Relaxed surfaces of FBiTe (P4/nmm)

Miller indices refer to the conventional cell with roughly a = 4.2 Å, c = 7.4 Å. A slab's termination, or an adsorbate's site, needn't be the most stable one. Unless it was free, the lattice is the bulk crystal's, which may come from another functional.

A (210) slab (12 Bi, 12 F and 12 Te atoms), relaxed in r2SCAN with the first 12 atoms held:
36
Lattice="7.3864 0 0 0 9.5664 0 0 0 24.9831" pbc="T T F"
Te 2.629 4.305 11.057
Bi 5.787 4.305 11.057
F 0 9.088 11.057
F 0 2.392 12.013
Bi 1.599 7.175 12.013
Te 4.758 7.175 12.013
Te 2.629 0.478 12.97
Bi 5.787 0.478 12.97
F 0 5.262 12.97
Bi 1.599 3.348 13.926
Te 4.758 3.348 13.926
F 0 8.131 13.926
Te 2.335 2.181 6.959
F 0.047 6.713 7.171
Bi 5.223 2.52 7.346
F 6.922 0.191 7.577
Te 4.671 5.291 8.031
Bi 1.704 4.772 8.262
Bi 6.863 7.991 8.768
F 7.292 3.43 9.122
Te 2.368 8.083 9.147
Te 4.796 1.397 9.98
Bi 1.823 1.326 10.226
F 7.33 6.073 10.24
F 0.057 1.58 14.743
Bi 5.564 6.327 14.757
Te 2.591 6.256 15.003
Te 5.019 9.137 15.836
F 0.094 4.223 15.861
Bi 0.523 9.229 16.215
Bi 5.682 2.881 16.722
Te 2.716 2.362 16.952
F 0.464 7.463 17.406
Bi 2.164 5.133 17.637
F 7.339 0.94 17.812
Te 5.051 5.473 18.024

A (201) slab (12 Bi, 12 F and 12 Te atoms), relaxed in r2SCAN with the first 14 atoms held:
36
Lattice="4.2782 0 0 0 15.3799 0 0 0 26.1958" pbc="T T F"
Te 3.209 8.727 10.747
Te 1.07 3.082 11.339
Bi 3.209 11.761 11.626
F 3.209 5.607 12.071
F 1.07 13.297 12.071
Bi 1.07 7.144 12.515
Te 3.209 0.442 12.802
Te 1.07 10.177 13.394
Bi 3.209 3.476 13.68
F 1.07 5.012 14.125
F 3.209 12.702 14.125
Bi 1.07 14.238 14.57
Te 3.209 7.537 14.856
Te 1.07 1.892 15.449
Te 1.07 4.939 7.152
F 3.209 7.74 7.504
Bi 3.209 13.047 7.736
F 1.07 14.286 7.909
Te 3.209 1.524 8.247
Bi 1.07 7.721 8.469
Te 1.07 11.127 8.532
Bi 3.209 4.32 9.22
F 3.209 13.748 9.717
Bi 1.07 0.424 10.114
F 1.07 6.235 10.124
F 3.209 4.384 16.072
Bi 3.209 10.195 16.082
F 1.07 12.251 16.478
Bi 1.07 6.3 16.976
Bi 3.209 2.899 17.727
Te 3.209 14.872 17.664
Te 1.07 9.095 17.949
F 3.209 11.713 18.287
Bi 1.07 12.953 18.46
F 1.07 2.879 18.692
Te 3.209 5.68 19.044

A (101) slab (8 Bi, 8 F and 8 Te atoms), relaxed in r2SCAN with the first 10 atoms held:
24
Lattice="4.2782 0 0 0 8.536 0 0 0 28.4845" pbc="T T F"
F 3.209 3.711 11.466
Bi 1.07 5.095 12.267
Bi 3.209 1.255 12.515
F 1.07 2.639 13.317
Te 1.07 7.828 13.85
Te 3.209 4.914 14.634
F 3.209 1.567 15.168
Bi 1.07 2.951 15.969
Bi 3.209 7.647 16.217
F 1.07 0.495 17.019
Te 3.209 0.996 6.699
F 3.209 5.517 7.193
Bi 1.07 8.048 8.063
F 1.07 4.686 8.583
Bi 3.209 4.174 8.762
Te 1.07 1.456 10.274
Te 3.209 6.586 10.536
Te 1.07 6.157 17.949
Te 3.209 2.75 18.21
Bi 1.07 0.032 19.722
F 3.209 8.057 19.901
Bi 3.209 4.694 20.421
F 1.07 7.226 21.291
Te 1.07 3.21 21.786

A (102) slab (10 Bi, 10 F and 10 Te atoms), relaxed in r2SCAN with the first 10 atoms held:
30
Lattice="4.2782 0 0 0 11.3036 0 0 0 27.0403" pbc="T T F"
Bi 1.07 8.301 11.236
F 1.07 5.636 11.423
F 3.209 4.017 12.821
Bi 3.209 1.353 13.008
Te 3.209 7.354 13.413
Te 1.07 10.365 13.627
Bi 1.07 5.062 14.032
F 1.07 2.398 14.219
F 3.209 0.779 15.617
Bi 3.209 9.418 15.804
F 3.209 9.995 7.19
Te 3.209 2.362 7.336
Te 1.07 5.473 7.406
Bi 3.209 7.893 7.721
Bi 1.07 0.528 8.472
F 1.07 8.631 8.52
Bi 3.209 4.427 9.532
F 3.209 7.344 9.792
Te 3.209 10.561 10.604
Te 1.07 2.419 10.722
Te 3.209 3.996 16.318
Te 1.07 7.157 16.437
F 1.07 10.374 17.248
Bi 1.07 1.988 17.508
F 3.209 9.087 18.52
Bi 3.209 5.887 18.569
Bi 1.07 9.825 19.32
Te 3.209 0.942 19.634
Te 1.07 4.053 19.704
F 1.07 7.723 19.851
